Relaxed structures: amorphous In57Zn29Al14 oxide

A learned potential made each cell by melting and quenching, and DFT then relaxed it at 0 K.

A cell of the glass, with its volume free (Al6In24O57Zn12), relaxed in r2SCAN+rVV10:
99
Lattice="10.7607 0 0 0 10.7607 0 0 0 10.7607" pbc="T T T"
O 10.758 6.483 -0.001
O 6.001 4.198 0.143
In 9.387 0.494 0.239
O 7.847 1.815 0.174
Zn 3.385 10.034 0.332
Al 1.388 5.35 0.424
O 7.613 6.995 0.428
O 2.837 1.187 0.523
In 0.847 8.234 0.818
O 7.887 9.8 1.001
O 8.941 4.085 1.09
Al 4.064 5.879 1.061
O 3.428 4.23 1.223
O 0.147 1.5 1.277
O 5.545 1.676 1.301
O 2.478 6.705 1.394
In 9.318 6.162 1.487
Zn 6.277 8.079 1.467
In 7.104 3.175 1.732
O 4.857 9.442 1.662
O 2.102 9.55 1.825
O 0.689 4.834 2.004
O 4.995 6.635 2.349
O 10.226 7.914 2.419
Zn 5.057 0.378 2.615
In 1.668 0.74 2.63
In 10.219 3.247 2.593
Zn 8.609 9.075 2.716
In 3.489 8.224 2.853
Zn 3.946 3.334 2.992
O 8.351 5.651 3.26
O 3.563 1.416 3.357
O 8.319 2.367 3.432
O 5.874 3.869 3.355
O 6.936 8.236 3.44
Zn 1.605 5.583 3.525
In 6.379 6.045 3.841
O 0.417 1.99 3.984
O 9.587 10.05 4.007
O 6.243 0.301 4.184
O 2.068 7.34 4.182
O 2.922 4.275 4.343
Zn 6.485 2.221 4.432
O 1.767 10.343 4.435
O 10.686 4.633 4.51
In 0.399 8.711 4.523
O 4.381 9.054 4.628
Al 6.173 9.34 4.623
Al 9.348 5.715 4.721
In 9.323 1.104 4.832
Zn 3.673 0.213 5.018
O 4.978 6.434 5.307
O 9.837 7.298 5.286
In 1.379 3.269 5.372
O 7.937 5.589 5.834
O 5.581 2.898 6.03
In 3.208 7.56 6.001
O 2.738 1.792 6.126
In 4.343 4.663 6.075
O 6.974 9.004 6.134
Zn 1.469 0.231 6.347
O 8.524 2.368 6.536
O 10.355 0.545 6.608
O 1.55 8.847 6.611
O 2.547 5.5 6.74
In 8.341 7.556 6.731
O 4.527 10.631 6.923
In 7.3 3.984 6.967
O 0.391 3.295 7.237
In 4.365 1.874 7.512
Al 9.963 1.991 7.525
O 5.563 4.742 7.913
O 4.033 7.962 7.9
In 5.931 9.254 7.939
O 9.694 7.938 8.236
In 1.754 4.466 8.336
Zn 3.277 9.919 8.321
O 7.041 7.449 8.446
O 1.653 0.2 8.495
In 0.551 9.126 8.45
O 3.03 2.845 8.91
O 8.182 4.365 8.907
O 7.514 10.159 9.063
O 5.585 1.828 9.204
O 10.037 1.786 9.28
Al 3.388 7.272 9.41
Zn 7.047 2.963 9.574
In 6.442 5.812 9.573
O 2.451 5.814 9.72
O 4.751 9.919 9.691
O 2.23 8.566 9.847
In 8.458 8.452 9.871
In 1.347 1.757 9.958
Zn 9.641 3.728 10.042
O 0.805 3.883 10.196
O 4.744 6.802 10.448
O 10.35 9.523 10.375
In 6.337 0.238 10.611
In 4.26 2.776 10.7

A cell of the glass, with its volume free (Al6In24O57Zn12), relaxed in r2SCAN+rVV10:
99
Lattice="10.797 0 0 0 10.797 0 0 0 10.797" pbc="T T T"
O 4.163 3.317 0.038
O 1.577 7.035 0.004
O 3.631 9.378 0.088
In 5.712 1.876 0.325
In 9.218 10.74 0.284
O 7.823 1.567 0.366
O 10.555 1.641 0.426
O 0.344 9.607 0.446
O 10.1 4.768 0.506
O 2.682 0.966 0.575
Al 2.626 2.755 0.55
O 6.36 7.972 0.933
Zn 5.685 6.194 1.102
Zn 0.984 0.451 1.403
Zn 0.026 3.249 1.482
O 7.377 5.169 1.506
O 9.522 7.362 1.487
O 5.377 0.283 1.841
In 0.711 7.918 1.791
Zn 3.642 10.234 1.927
O 1.896 3.272 2.032
O 8.511 9.974 2.13
Zn 7.984 2.207 2.297
O 6.076 2.858 2.285
In 6.555 9.413 2.33
In 9.365 5.508 2.41
O 4.425 5.89 2.687
O 2.62 8.73 2.673
O 9.48 3.286 2.923
O 0.945 6.042 2.864
Zn 6.034 4.614 3.085
O 0.348 0.585 3.194
In 2.612 4.676 3.343
In 5.335 1.508 3.728
O 3.362 0.654 3.772
O 7.568 1.064 3.867
O 10.738 8.757 3.864
Zn 10.624 2.231 4.138
In 3.915 7.483 4.126
O 5.561 8.834 4.052
In 9.122 10.161 4.128
In 1.685 10.025 4.16
O 4.026 3.39 4.321
O 9.305 6.11 4.346
In 0.546 6.921 4.748
O 6.63 5.004 4.87
O 2.639 5.893 5.035
O 1.098 3.358 5.07
In 2.717 2.04 5.348
O 2.233 8.375 5.403
Al 8.226 5.374 5.491
O 9.811 0.882 5.572
O 7.711 9.522 5.633
O 5.93 2.223 5.732
In 7.99 1.962 5.753
Zn 5.175 4.054 5.837
Al 5.955 8.977 5.885
O 1.868 0.201 6.048
O 8.921 3.817 6.073
O 4.764 7.515 6.162
O 4.804 10.344 6.344
O 0.095 6.208 6.614
In 0.077 4.081 6.863
O 8.19 6.529 6.859
In 3.049 6.171 7.041
In 3.095 9.408 6.999
O 3.681 2.494 7.18
In 0.207 0.314 7.256
In 5.306 1.198 7.514
O 4.885 5.077 7.514
Al 9.729 7.142 7.521
O 10.182 8.948 7.464
O 7.419 0.958 7.62
O 6.376 8.686 7.716
O 0.745 2.299 7.794
In 8.143 9.766 7.769
In 6.286 6.653 7.903
O 1.74 4.954 8.186
O 2.685 7.804 8.332
Zn 2.478 3.162 8.429
O 1.995 10.353 8.743
O 9.867 0.694 8.978
O 9.493 3.434 9.032
Zn 8.106 1.978 9.085
O 10.178 6.97 9.218
Zn 4.941 4.29 9.348
In 0.744 8.599 9.391
O 4.705 0.796 9.461
Al 10.772 2.256 9.498
O 6.575 3.236 9.533
O 7.538 6.148 9.489
O 8.318 9.402 9.813
Zn 0.6 5.475 9.936
Al 3.233 10.787 9.97
O 1.466 3.164 10.102
O 4.921 6.099 10.073
In 3.529 7.482 10.307
In 8.173 4.421 10.393
In 8.219 7.606 10.758

A cell of the glass, with its volume free (Al6In24O57Zn12), relaxed in r2SCAN+rVV10:
99
Lattice="10.6866 0 0 0 10.6866 0 0 0 10.6866" pbc="T T T"
O 4.431 2.054 0.211
O 5.043 4.78 0.226
In 7.274 8.416 0.332
O 6.582 10.544 0.516
Zn 0.664 8.183 0.573
O 6.914 2.748 0.961
O 7.438 6.336 1.014
In 2.594 5.554 1.139
O 9.312 8.334 1.134
O 3.27 10.114 1.098
O 9.132 4.178 1.21
O 1.23 1.189 1.358
Al 5.033 3.187 1.529
O 9.106 0.72 1.633
O 3.229 3.692 1.917
In 4.396 8.597 1.858
O 0.807 6.47 2.137
In 9.324 6.393 2.173
In 6.944 0.923 2.301
O 0.932 9.311 2.31
Zn 5.831 6.209 2.424
O 3.721 6.714 2.395
O 6.338 8.292 2.368
Al 2.204 10.601 2.422
Al 7.787 3.814 2.459
Zn 10.363 1.863 2.624
O 6.047 4.313 2.632
O 5.166 1.888 2.907
In 9.547 9.651 2.852
O 0.327 3.471 3.415
In 2.368 3.032 3.613
O 8.42 5.119 3.641
In 1.818 7.71 3.56
O 3.309 9.321 3.575
O 8.02 2.498 3.66
O 2.236 1.025 3.806
O 7.548 10.314 3.794
O 9.076 7.888 3.927
O 10.14 0.577 4.2
O 6.028 6.531 4.413
Zn 5.931 2.659 4.507
In 6.98 8.444 4.539
In 9.736 3.41 5.044
Al 7.499 5.594 5.139
Zn 8.431 0.719 5.209
O 3.049 4.126 5.208
O 1.001 8.828 5.241
O 2.963 7.046 5.261
In 1.086 0.49 5.485
In 4.458 5.641 5.556
O 6.219 4.331 5.656
Zn 9.755 8.458 5.703
In 3.582 9.083 5.689
O 5.905 1.484 6.07
O 0.77 2.672 6.18
O 7.712 7.048 6.219
O 5.585 8.846 6.23
O 8.818 4.812 6.274
O 8.322 9.76 6.36
O 2.951 0.204 6.504
O 8.713 2.156 6.508
Al 1.983 3.865 6.628
Zn 1.468 7.252 6.69
Zn 6.597 10.489 6.869
O 1.339 5.376 7.225
O 0.129 0.098 7.321
In 7.303 3.519 7.31
In 4.327 1.521 7.491
O 10.351 7.793 7.463
O 3.159 3.221 7.74
O 2.799 8.39 7.704
O 4.521 6.17 7.793
In 6.289 7.429 7.775
Zn 10.014 1.77 7.93
In 9.082 6.25 7.913
Zn 9.244 9.491 8.214
In 1.74 10.021 8.335
O 7.148 5.523 8.467
O 5.739 0.239 8.559
O 5.785 2.938 8.599
In 4.29 4.396 9.025
O 7.825 8.208 8.976
Zn 1.247 5.681 9.121
O 8.81 0.539 9.161
O 2.926 0.774 9.192
Zn 3.636 7.56 9.232
O 8.334 3.284 9.335
O 10.086 5.389 9.57
In 7.063 1.526 9.807
O 0.191 2.468 9.803
O 0.398 9.505 9.846
O 2.352 4.354 10.094
Al 9.766 3.802 10.253
O 2.08 7.046 10.32
O 5.015 8.379 10.322
In 4.585 10.637 10.302
In 7.082 4.754 10.422
In 2.351 2.303 10.613
In 10.309 0.523 10.659
